Relaxed structures from a DFT study of interstitial H near the interface of amorphous Al2O3 on amorphous InGaZnO4

They can include metastable forms and reference structures, such as a clean host or a free molecule. Learned potentials proposed many of the starting structures, and made any amorphous part.

A periodic cell (Al52Ga20HIn20O158Zn20, charge -1), relaxed in r2SCAN:
271
Lattice="11 0 0 0 11 0 0 0 25.6374" pbc="T T T"
O 7.583 9.493 0.2
O 0.29 9.925 0.231
Ga 8.293 3.776 0.323
In 2.569 3.952 0.502
Zn 6.97 0.264 0.692
Zn 3.56 0.542 0.681
O 5.707 7.196 0.657
Ga 5.69 5.305 1.082
O 8.964 5.351 1.097
In 3.573 7.52 1.074
O 1.389 7.727 1.124
In 9.415 9.098 1.054
O 5.849 3.227 1.167
In 10.95 6.154 1.193
O 3.836 5.394 1.296
O 3.081 2.205 1.634
O 9.079 2.677 1.6
O 3.342 9.805 1.57
O 0.404 0.972 1.739
Zn 10.982 2.894 1.654
Zn 1.465 9.643 1.853
O 0.937 4.47 2.18
O 5.815 0.294 2.329
O 8.785 10.626 2.429
O 9.645 7.56 2.537
Ga 5.789 2.124 2.575
O 6.38 5.54 2.862
Zn 8.44 5.833 2.97
Ga 10.359 0.305 3.091
O 4.265 7.69 3.089
Ga 2.827 2.028 3.433
Zn 8.845 2.881 3.511
O 0.395 9.735 3.504
In 4.264 9.872 3.474
O 1.032 6.718 3.706
O 7.15 2.095 3.822
O 4.577 2.686 3.887
Zn 4.964 4.7 3.986
Ga 1.314 4.87 3.984
Ga 10.723 7.991 3.994
O 2.894 0.352 4.118
In 7.362 10.918 4.115
O 9.36 4.555 4.248
Zn 2.849 7.129 4.297
In 6.014 7.312 4.293
O 1.615 3 4.367
O 6.019 9.376 4.432
O 10.089 1.477 4.482
O 3.181 5.194 4.58
O 7.928 6.883 4.973
Zn 1.603 10.216 5.049
O 2.957 8.85 5.147
O 8.762 10.046 5.435
Ga 5.688 2.417 5.502
O 6.141 4.226 5.541
Zn 0.109 2.942 5.671
O 10.657 8.128 5.802
O 6.522 0.861 5.917
O 0.821 4.896 5.905
In 8.266 4.979 5.957
O 5.049 6.822 6.135
In 2.766 4.066 6.409
In 9.747 0.526 6.47
O 4.103 2.337 6.597
In 8.636 8.235 6.575
Zn 0.252 6.512 6.76
O 0.817 10.754 6.751
In 3.874 8.301 6.953
O 9.717 2.62 7.056
Zn 2.7 0.916 7.162
O 1.481 2.523 7.212
Zn 5.634 5.38 7.361
O 9.366 6.3 7.396
O 4.096 10.408 7.425
O 1.736 7.64 7.622
In 6.293 10.832 7.677
O 7.401 4.416 7.794
O 6.98 8.829 7.76
Ga 0.778 9.249 7.862
O 8.405 0.41 8.138
O 3.975 4.519 8.094
In 8.05 2.545 8.498
Ga 4.378 2.705 8.532
O 6.026 1.847 8.614
O 10.092 9.024 8.63
In 0.195 3.037 8.801
Zn 8.494 5.516 9.025
O 4.181 8.265 9.072
O 3.283 1.223 9.229
O 5.955 6.086 9.281
O 1.891 9.752 9.341
Ga 3.816 10.144 9.341
Zn 2.251 7.538 9.564
In 6.334 8.132 9.618
O 9.397 3.822 9.687
O 10.864 1.217 9.81
O 5.618 10.383 9.958
In 9.281 10.906 10.005
Zn 1.584 0.499 10.101
O 1.686 3.79 10.07
Ga 10 7.879 10.137
Ga 4.698 5.257 10.304
O 8.32 7.058 10.259
O 4.613 3.383 10.402
O 0.505 6.888 10.415
Zn 6.011 1.354 10.549
O 7.96 1.518 10.574
O 3.195 6.36 10.818
Ga 2.968 2.888 11.155
O 9.795 9.347 11.317
In 1.25 5.253 11.565
O 3.407 9.362 11.596
In 9.051 2.875 11.684
O 2.165 1.323 11.787
O 5.421 5.878 12.042
Zn 7.541 6.307 11.979
Ga 4.285 7.453 11.973
O 5.913 8.437 12.049
Zn 5.164 10.286 12.165
O 5.158 1.205 12.281
O 10.938 3.54 12.325
O 2.835 4.106 12.545
O 8.143 4.574 12.456
O 10.017 0.999 12.718
Ga 0.647 1.79 12.665
Ga 2.231 9.079 12.974
Ga 9.761 8.965 13.106
O 8.319 7.747 13.281
Zn 4.386 4.754 13.4
O 0.576 8.332 13.39
O 3.333 7.66 13.548
H 2.485 0.367 13.597
O 0.562 5.612 13.563
Ga 5.963 1.961 13.714
O 7.812 2.174 13.777
Ga 6.704 8.444 13.833
O 1.923 10.655 13.947
O 5.893 3.772 14.042
Al 7.749 4.045 14.091
O 6.348 10.217 14.078
Al 0.085 4.021 14.176
O 0.918 2.413 14.35
Al 0.69 6.989 14.584
O 9.592 9.935 14.639
In 9.377 1.066 14.786
O 9.438 3.817 14.884
O 7.474 5.57 15.06
O 4.159 5.704 15.252
O 5.784 7.603 15.287
O 5.361 1.422 15.426
Al 3.716 7.523 15.357
O 10.271 7.228 15.575
O 3.439 9.27 15.646
O 2.028 6.787 15.661
Al 6.277 10.92 15.692
O 3.105 3.394 15.807
Al 5.838 5.723 15.846
Al 2.104 10.376 15.793
O 0.731 4.288 15.98
Al 8.704 6.479 16.015
Al 1.43 2.508 16.079
Al 2.499 5.058 16.055
Al 9.914 8.958 16.101
O 7.907 0.346 16.235
O 2.288 0.997 16.326
Al 4.628 2.761 16.422
O 8.266 8.22 16.38
O 0.572 9.639 16.385
O 10.55 1.897 16.51
Al 9.768 3.559 16.707
O 5.738 4.133 16.791
O 5.701 9.747 16.858
Al 6.612 8.204 17.011
O 8.966 5.17 17.203
O 8.061 2.855 17.255
O 4.053 7.538 17.349
O 6.696 6.367 17.408
Al 4.123 9.293 17.495
Al 7.278 4.396 17.639
Al 7.907 1.191 17.788
O 2.524 5.219 17.83
O 2.732 10.223 17.847
O 4.297 1.973 17.952
O 1.553 2.608 18.055
Al 1.014 9.6 18.147
Al 2.652 1.091 18.194
Al 2.776 6.864 18.378
O 10.331 3.53 18.503
O 1.402 7.94 18.548
O 10.21 9.107 18.549
O 6.492 0.58 18.634
Al 10.886 1.809 18.651
Al 1.191 4.316 18.671
O 0.84 0.239 18.844
O 9.32 0.844 18.774
O 6.854 8.486 18.763
O 0.15 5.748 18.903
Al 9.487 5.052 19.24
Al 7.249 6.781 19.208
Al 10.728 7.438 19.284
O 7.504 4.756 19.36
O 8.988 6.833 19.373
Al 5.128 1.533 19.484
O 4.574 9.337 19.575
Al 9.47 10.317 19.655
Al 6.361 9.971 19.752
O 3.328 0.938 19.926
O 3.458 6.723 19.985
O 1.905 4.253 20.366
O 5.948 6.39 20.355
O 0.45 1.95 20.455
O 6.002 2.818 20.462
O 7.977 10.201 20.499
Al 0.97 0.225 20.727
Al 4.845 7.798 20.703
Al 6.154 4.632 20.81
O 2.052 9.769 20.822
O 5.572 0.36 20.861
Al 3.764 10.457 20.897
O 9.802 4.702 20.963
O 0.14 7.483 21.006
Al 2.964 5.482 21.114
O 10.437 10.389 21.084
Al 1.31 3.011 21.5
O 6.201 8.775 21.467
O 4.391 4.57 21.658
Al 6.606 1.655 21.822
Al 0.074 5.794 21.844
Al 1.678 8.194 21.783
O 3.613 8.266 21.995
Al 7.583 9.626 22.123
O 1.836 6.294 22.197
O 8.271 2.35 22.254
O 7.196 4.871 22.309
Al 8.875 4.207 22.403
O 1.003 0.484 22.532
O 2.701 2.459 22.51
O 0.467 4 22.661
O 3.873 10.927 22.736
Al 4.152 3.364 22.932
Al 10.603 10.255 22.875
O 6.979 0.107 22.996
O 9.057 9.088 22.978
O 5.62 2.401 23.127
O 9.781 5.96 23.089
Al 2.483 0.847 23.3
O 0.77 8.879 23.272
O 5.018 6.442 23.598
Al 4.147 7.918 23.624
Al 6.575 5.771 23.718
Al 5.346 10.829 23.737
Al 9.272 7.48 23.769
Al 8.715 1.742 23.879
O 10.003 0.543 24.183
O 9.32 3.558 24.202
O 7.575 7.177 24.193
O 5.357 9.127 24.249
Al 0.104 3.948 24.351
O 4.065 3.478 24.692
O 2.827 8.051 24.751
O 2.158 0.546 24.961
Al 5.717 2.64 25.026
Al 1.046 8.405 25.013
O 6.698 4.617 25.096
O 5.197 0.813 25.219
O 7.507 1.96 25.176
O 0.989 5.168 25.227
O 10.268 7.68 25.223
Al 6.557 8.235 25.206
O 0.586 2.584 25.349
Al 0.455 0.753 25.511

A periodic cell (Al52Ga20HIn20O158Zn20, charge +1), relaxed in HSE06:
271
Lattice="11 0 0 0 11 0 0 0 25.6374" pbc="T T T"
O 7.582 9.463 0.224
O 0.266 9.906 0.238
Ga 8.309 3.751 0.308
In 2.596 3.953 0.49
O 5.703 7.195 0.649
Zn 6.925 0.229 0.659
Zn 3.549 0.547 0.673
Ga 5.695 5.311 1.069
O 8.989 5.324 1.085
In 3.581 7.516 1.069
O 1.394 7.709 1.124
In 9.409 9.071 1.052
O 5.853 3.224 1.176
In 10.958 6.133 1.154
O 3.843 5.394 1.3
O 3.065 2.213 1.64
O 9.084 2.681 1.621
Zn 10.994 2.887 1.62
O 3.342 9.813 1.59
O 0.398 0.957 1.733
Zn 1.463 9.641 1.828
O 0.918 4.474 2.2
O 5.828 0.291 2.337
O 9.655 7.535 2.532
O 8.805 10.566 2.487
Ga 5.815 2.113 2.571
O 6.38 5.571 2.866
Zn 8.442 5.8 2.93
Ga 10.369 0.293 3.084
O 4.282 7.703 3.083
Ga 2.846 2.022 3.435
Zn 8.848 2.862 3.521
O 0.41 9.725 3.498
In 4.272 9.88 3.468
O 1.06 6.718 3.736
O 7.155 2.067 3.842
O 4.6 2.673 3.884
Zn 4.984 4.681 3.967
Ga 1.353 4.874 3.976
Ga 10.743 7.982 3.962
O 2.916 0.353 4.138
In 7.371 10.908 4.125
O 9.291 4.552 4.275
Zn 2.876 7.127 4.283
In 6.003 7.332 4.291
O 1.659 3.007 4.389
O 6.021 9.387 4.419
O 10.117 1.457 4.49
O 3.209 5.187 4.584
O 7.876 6.911 5.026
Zn 1.614 10.192 5.028
O 2.969 8.838 5.153
Ga 5.701 2.407 5.496
O 6.141 4.22 5.547
O 8.732 10.073 5.504
Zn 0.124 2.956 5.671
O 10.618 8.126 5.762
O 6.542 0.867 5.941
O 0.848 4.899 5.898
In 8.223 5.016 5.955
O 5.042 6.853 6.136
In 2.786 4.035 6.375
In 9.76 0.535 6.48
O 4.134 2.323 6.604
In 8.632 8.238 6.572
Zn 0.256 6.531 6.708
O 0.819 10.744 6.729
In 3.85 8.295 6.958
Zn 2.724 0.936 7.141
O 9.741 2.588 7.052
O 1.499 2.54 7.213
Zn 5.619 5.388 7.356
O 9.373 6.314 7.373
O 4.123 10.394 7.355
O 1.72 7.676 7.615
In 6.343 10.821 7.673
O 7.424 4.421 7.792
O 7.034 8.825 7.817
Ga 0.796 9.285 7.881
O 3.973 4.498 8.04
O 8.416 0.425 8.143
In 8.083 2.554 8.511
Ga 4.419 2.708 8.541
O 10.106 9.068 8.625
O 6.075 1.879 8.671
In 0.227 3.003 8.803
Zn 8.554 5.503 9.005
O 4.155 8.3 9.081
O 3.311 1.195 9.183
Ga 3.858 10.206 9.239
O 5.88 6.12 9.252
O 1.942 9.745 9.34
O 10.933 1.103 9.581
O 9.446 3.794 9.642
Zn 2.22 7.579 9.585
In 6.279 8.136 9.642
O 5.676 10.367 9.814
In 9.337 10.914 9.964
O 1.658 3.855 10.073
Ga 9.942 7.911 10.108
Zn 1.601 0.446 10.152
O 8.289 7.056 10.208
Ga 4.64 5.29 10.286
O 0.427 6.907 10.344
O 4.503 3.434 10.382
Zn 6.135 1.226 10.563
O 8.081 1.496 10.596
O 3.111 6.334 10.813
Ga 2.885 2.877 11.089
O 9.73 9.366 11.29
In 1.104 5.314 11.534
O 2.145 1.345 11.723
In 9.171 2.843 11.745
O 3.368 9.342 11.844
Zn 7.52 6.267 11.947
O 5.376 5.908 11.979
Ga 4.19 7.501 11.971
O 5.874 8.449 11.964
O 5.236 1.2 12.241
O 10.884 3.761 12.283
O 8.067 4.514 12.38
Zn 5.003 10.304 12.4
O 2.926 3.965 12.658
O 10.135 1.119 12.818
Ga 0.94 1.226 13.099
Ga 9.788 8.894 13.08
O 8.283 7.732 13.192
Ga 2.29 9.112 13.349
H 2.434 3.482 13.365
Zn 4.446 4.949 13.45
O 0.553 8.251 13.384
O 3.277 7.342 13.529
O 0.8 5.574 13.621
Ga 5.943 2.014 13.693
O 7.796 2.182 13.774
Ga 6.682 8.421 13.771
O 5.882 3.81 14.027
O 1.517 10.728 13.964
Al 0.067 4.032 14.077
Al 7.744 4.063 14.055
O 6.252 10.177 14.071
O 1.191 2.633 14.232
Al 0.707 6.963 14.617
O 9.491 9.9 14.564
In 9.268 1.018 14.779
O 9.443 3.891 14.82
O 7.45 5.579 15.037
O 3.129 9.229 15.106
O 5.755 7.611 15.239
O 4.149 5.696 15.349
Al 3.667 7.511 15.346
O 5.325 1.441 15.38
O 10.22 7.194 15.521
Al 1.966 10.415 15.71
Al 6.178 10.916 15.678
O 3.096 3.416 15.845
O 1.994 6.785 15.762
Al 5.84 5.702 15.874
O 0.681 4.274 16.043
Al 8.667 6.457 16.023
Al 9.858 8.93 16.005
Al 1.418 2.534 16.058
Al 2.465 5.06 16.101
O 7.824 0.288 16.222
O 2.241 1.008 16.306
O 10.549 1.902 16.295
Al 4.617 2.759 16.424
O 8.233 8.21 16.366
O 0.462 9.635 16.392
Al 9.822 3.564 16.64
O 5.766 4.097 16.793
O 5.544 9.737 16.806
Al 6.554 8.22 16.947
O 8.098 2.79 17.212
O 8.937 5.133 17.188
O 3.965 7.657 17.298
O 6.657 6.396 17.384
Al 7.307 4.301 17.629
O 2.723 10.152 17.664
Al 7.914 1.14 17.772
O 4.298 1.929 17.931
O 2.521 5.21 17.866
Al 4.193 9.303 17.85
Al 2.635 1.056 18.146
O 1.526 2.581 18.054
Al 0.972 9.571 18.113
Al 2.742 6.874 18.348
O 10.323 3.496 18.477
O 6.5 0.541 18.646
O 1.384 7.938 18.581
O 10.213 9.089 18.62
O 9.359 0.813 18.732
Al 10.913 1.802 18.721
Al 1.163 4.306 18.656
O 6.772 8.502 18.721
O 0.892 0.212 18.844
O 0.121 5.736 18.9
Al 9.464 5.038 19.225
Al 7.22 6.783 19.154
O 7.487 4.723 19.334
O 8.954 6.818 19.342
Al 10.702 7.429 19.302
Al 5.125 1.506 19.474
O 4.559 9.341 19.625
Al 9.492 10.311 19.671
Al 6.391 9.966 19.797
O 3.344 0.875 19.88
O 3.482 6.731 19.95
O 1.894 4.241 20.352
O 5.969 6.382 20.352
O 0.471 1.92 20.475
O 5.992 2.798 20.458
O 8 10.201 20.514
Al 0.993 0.194 20.739
Al 4.862 7.759 20.742
Al 6.164 4.618 20.795
O 5.571 0.349 20.876
O 2.074 9.75 20.855
Al 3.767 10.463 20.949
O 9.79 4.689 20.95
O 0.117 7.464 21.023
Al 2.967 5.475 21.067
O 10.45 10.394 21.099
O 6.218 8.786 21.441
Al 1.324 3.008 21.498
O 4.39 4.57 21.645
Al 6.605 1.658 21.82
Al 0.072 5.772 21.825
Al 1.672 8.167 21.783
O 3.631 8.246 22.004
Al 7.601 9.623 22.135
O 1.844 6.281 22.16
O 8.268 2.343 22.252
O 7.195 4.853 22.307
Al 8.877 4.197 22.396
O 1.014 0.466 22.544
O 2.708 2.453 22.512
O 0.464 3.988 22.649
O 3.874 10.932 22.757
Al 4.16 3.365 22.922
Al 10.614 10.243 22.882
O 6.993 0.105 23.003
O 9.065 9.075 22.986
O 5.619 2.389 23.131
O 9.792 5.934 23.089
Al 2.481 0.85 23.315
O 0.771 8.856 23.279
O 5.045 6.453 23.606
Al 4.156 7.916 23.635
Al 6.59 5.759 23.714
Al 5.357 10.837 23.732
Al 9.29 7.461 23.758
Al 8.708 1.725 23.869
O 9.999 0.53 24.181
O 9.322 3.541 24.201
O 7.593 7.163 24.191
O 5.374 9.131 24.24
Al 0.107 3.925 24.336
O 4.075 3.477 24.687
O 2.838 8.05 24.767
O 2.146 0.528 24.97
Al 5.725 2.643 25.024
Al 1.048 8.394 25.013
O 6.703 4.615 25.108
O 5.202 0.81 25.224
O 7.512 1.957 25.18
O 1.008 5.122 25.233
O 10.275 7.659 25.227
Al 6.563 8.216 25.188
O 0.575 2.562 25.339
Al 0.438 0.737 25.498

A periodic cell (Al52Ga20HIn20O158Zn20, net moment 1 μB), relaxed in HSE06:
271
Lattice="11 0 0 0 11 0 0 0 25.6374" pbc="T T T"
O 7.575 9.461 0.217
O 0.26 9.903 0.227
Ga 8.302 3.752 0.303
In 2.583 3.949 0.486
O 5.697 7.193 0.639
Zn 6.91 0.224 0.65
Zn 3.541 0.545 0.666
In 9.404 9.069 1.045
Ga 5.685 5.308 1.065
O 8.98 5.324 1.078
In 10.953 6.129 1.147
In 3.575 7.517 1.058
O 1.388 7.706 1.109
O 5.837 3.22 1.169
O 3.833 5.396 1.279
O 3.055 2.208 1.633
O 9.08 2.681 1.61
Zn 10.99 2.88 1.615
O 3.338 9.806 1.577
O 0.387 0.95 1.722
Zn 1.46 9.638 1.818
O 0.918 4.468 2.181
O 5.81 0.283 2.318
O 9.657 7.528 2.516
O 8.806 10.557 2.48
Ga 5.814 2.103 2.564
O 6.377 5.563 2.854
Zn 8.44 5.795 2.933
Ga 10.37 0.283 3.083
O 4.291 7.698 3.066
Ga 2.848 2.016 3.432
Zn 8.855 2.853 3.518
O 0.411 9.716 3.486
In 4.271 9.873 3.458
O 1.068 6.708 3.701
O 7.167 2.044 3.812
O 4.604 2.659 3.877
Ga 10.749 7.967 3.946
Zn 4.999 4.668 3.978
Ga 1.354 4.865 3.964
O 2.906 0.341 4.121
In 7.381 10.902 4.127
O 9.301 4.545 4.262
Zn 2.886 7.108 4.263
In 6.012 7.325 4.281
O 1.644 2.999 4.363
O 6.027 9.381 4.399
O 10.117 1.448 4.482
O 3.213 5.172 4.562
O 7.89 6.898 5.002
Zn 1.612 10.173 5.029
O 2.971 8.822 5.123
Ga 5.698 2.399 5.506
O 6.17 4.2 5.526
O 8.746 10.07 5.501
Zn 0.13 2.954 5.673
O 10.622 8.108 5.738
O 6.564 0.868 5.933
O 0.857 4.908 5.883
In 8.241 5.005 5.952
O 5.051 6.835 6.117
In 2.788 4.034 6.374
In 9.77 0.536 6.487
O 4.135 2.322 6.586
In 8.649 8.227 6.563
Zn 0.276 6.539 6.717
O 0.821 10.735 6.721
In 3.867 8.294 6.929
O 9.731 2.598 7.034
Zn 2.741 0.939 7.113
O 1.492 2.535 7.188
O 4.15 10.391 7.291
Zn 5.63 5.395 7.381
O 9.388 6.307 7.364
O 1.726 7.695 7.61
In 6.371 10.815 7.664
O 7.43 4.433 7.783
O 7.056 8.81 7.798
Ga 0.818 9.31 7.919
O 3.986 4.494 8.003
O 8.436 0.421 8.146
In 8.088 2.558 8.508
Ga 4.413 2.718 8.562
O 6.083 1.891 8.654
O 10.132 9.064 8.652
In 0.239 3.021 8.81
Zn 8.555 5.513 9.01
O 4.198 8.326 9.021
O 3.337 1.164 9.113
Ga 3.889 10.22 9.184
O 5.913 6.111 9.272
O 1.977 9.768 9.348
O 10.97 1.092 9.54
O 9.438 3.796 9.634
Zn 2.249 7.597 9.576
In 6.295 8.137 9.637
O 5.707 10.375 9.773
O 1.649 3.913 10.016
In 9.372 10.924 9.98
Zn 1.671 0.512 10.138
O 8.321 7.059 10.223
Ga 9.978 7.911 10.15
O 4.498 3.442 10.374
Ga 4.691 5.299 10.363
O 0.477 6.931 10.397
Zn 6.152 1.225 10.548
O 8.1 1.501 10.582
O 3.215 6.437 10.764
Ga 2.847 3.04 11.187
O 9.739 9.376 11.313
In 1.164 5.335 11.61
O 2.159 1.431 11.711
In 9.185 2.845 11.741
O 3.381 9.366 11.864
O 5.437 5.933 12.025
Zn 7.535 6.271 11.973
Ga 4.22 7.522 11.985
O 5.891 8.483 11.958
O 5.289 1.197 12.232
O 10.937 3.693 12.268
O 8.111 4.518 12.403
Zn 4.997 10.324 12.427
O 2.824 4.288 12.51
O 10.121 1.095 12.804
Ga 0.942 1.27 13.073
Ga 9.787 8.937 13.112
O 8.294 7.753 13.214
Ga 2.284 9.112 13.349
Zn 4.348 4.909 13.437
O 0.539 8.28 13.437
O 3.27 7.355 13.524
Ga 5.903 2.054 13.704
H 3.563 2.385 13.741
O 0.577 5.617 13.655
O 7.765 2.185 13.789
Ga 6.683 8.428 13.771
O 1.538 10.754 13.93
O 5.875 3.861 14.039
Al 0.056 3.997 14.056
Al 7.755 4.055 14.067
O 6.242 10.174 14.09
O 1.024 2.546 14.345
O 9.482 9.938 14.599
Al 0.643 6.983 14.666
In 9.289 1.071 14.794
O 9.444 3.806 14.848
O 7.479 5.576 15.05
O 3.104 9.226 15.125
O 5.743 7.596 15.228
Al 3.645 7.502 15.338
O 5.338 1.452 15.407
O 4.127 5.694 15.36
O 10.198 7.239 15.622
Al 1.944 10.438 15.672
Al 6.193 10.925 15.685
Al 5.834 5.673 15.822
O 1.975 6.771 15.755
O 3.077 3.404 15.873
Al 1.402 2.526 16.102
O 0.671 4.269 16.123
Al 2.453 5.051 16.107
Al 8.636 6.493 16.074
Al 9.825 8.976 16.058
O 7.831 0.307 16.234
O 2.241 1.001 16.326
Al 4.602 2.757 16.439
O 8.186 8.249 16.375
O 0.459 9.666 16.387
O 10.531 1.875 16.459
Al 9.829 3.575 16.67
O 5.751 4.097 16.791
O 5.532 9.745 16.804
Al 6.507 8.209 16.936
O 8.08 2.805 17.248
O 8.934 5.14 17.206
O 3.961 7.663 17.301
O 6.663 6.382 17.364
Al 7.289 4.319 17.627
O 2.723 10.161 17.704
Al 7.9 1.152 17.783
Al 4.187 9.31 17.849
O 4.291 1.929 17.948
O 2.521 5.217 17.875
O 1.534 2.578 18.078
Al 0.978 9.581 18.097
Al 2.629 1.052 18.159
Al 2.732 6.881 18.343
O 10.319 3.512 18.506
Al 1.145 4.309 18.636
O 1.372 7.947 18.575
O 10.19 9.094 18.581
O 6.486 0.534 18.653
Al 10.886 1.793 18.657
O 6.725 8.485 18.719
O 0.866 0.206 18.842
O 9.325 0.815 18.761
O 0.113 5.749 18.903
Al 7.201 6.777 19.149
Al 9.455 5.048 19.216
O 7.463 4.74 19.336
O 8.937 6.831 19.332
Al 10.69 7.438 19.285
Al 5.115 1.504 19.482
O 4.546 9.348 19.634
Al 9.48 10.306 19.661
Al 6.376 9.963 19.792
O 3.334 0.88 19.898
O 3.465 6.741 19.951
O 1.872 4.248 20.346
O 5.95 6.385 20.356
O 0.447 1.917 20.458
O 5.983 2.801 20.46
O 7.99 10.168 20.504
Al 0.968 0.201 20.727
Al 4.848 7.764 20.738
Al 6.152 4.621 20.791
O 5.568 0.351 20.885
O 9.765 4.706 20.945
O 2.054 9.755 20.855
Al 3.746 10.46 20.949
O 0.099 7.474 21.011
Al 2.949 5.476 21.057
O 10.434 10.38 21.094
Al 1.3 3.005 21.476
O 6.198 8.783 21.454
O 4.372 4.57 21.64
Al 6.597 1.661 21.817
Al 0.055 5.778 21.808
Al 1.655 8.17 21.772
O 3.614 8.253 22.001
Al 7.588 9.618 22.131
O 8.258 2.345 22.249
O 1.825 6.285 22.15
O 7.183 4.852 22.306
Al 8.868 4.199 22.392
O 0.993 0.466 22.539
O 2.686 2.455 22.504
O 0.44 3.982 22.635
O 3.859 10.934 22.755
Al 4.142 3.361 22.912
Al 10.601 10.239 22.874
O 6.991 0.105 23.003
O 9.052 9.074 22.987
O 5.604 2.388 23.126
O 9.784 5.936 23.086
Al 2.462 0.852 23.305
O 0.757 8.854 23.273
O 5.034 6.457 23.6
Al 4.147 7.921 23.626
Al 6.577 5.759 23.71
Al 5.347 10.84 23.721
Al 9.281 7.46 23.754
Al 8.695 1.723 23.865
O 9.985 0.527 24.178
O 9.31 3.541 24.198
O 7.583 7.161 24.185
O 5.364 9.135 24.237
Al 0.097 3.923 24.324
O 4.061 3.474 24.678
O 2.83 8.053 24.757
O 2.136 0.528 24.962
Al 5.712 2.643 25.019
Al 1.04 8.391 25.005
O 6.691 4.613 25.103
O 5.19 0.81 25.214
O 7.499 1.956 25.175
O 0.998 5.12 25.219
O 10.265 7.657 25.221
Al 6.555 8.217 25.181
O 0.566 2.56 25.328
Al 0.428 0.735 25.49
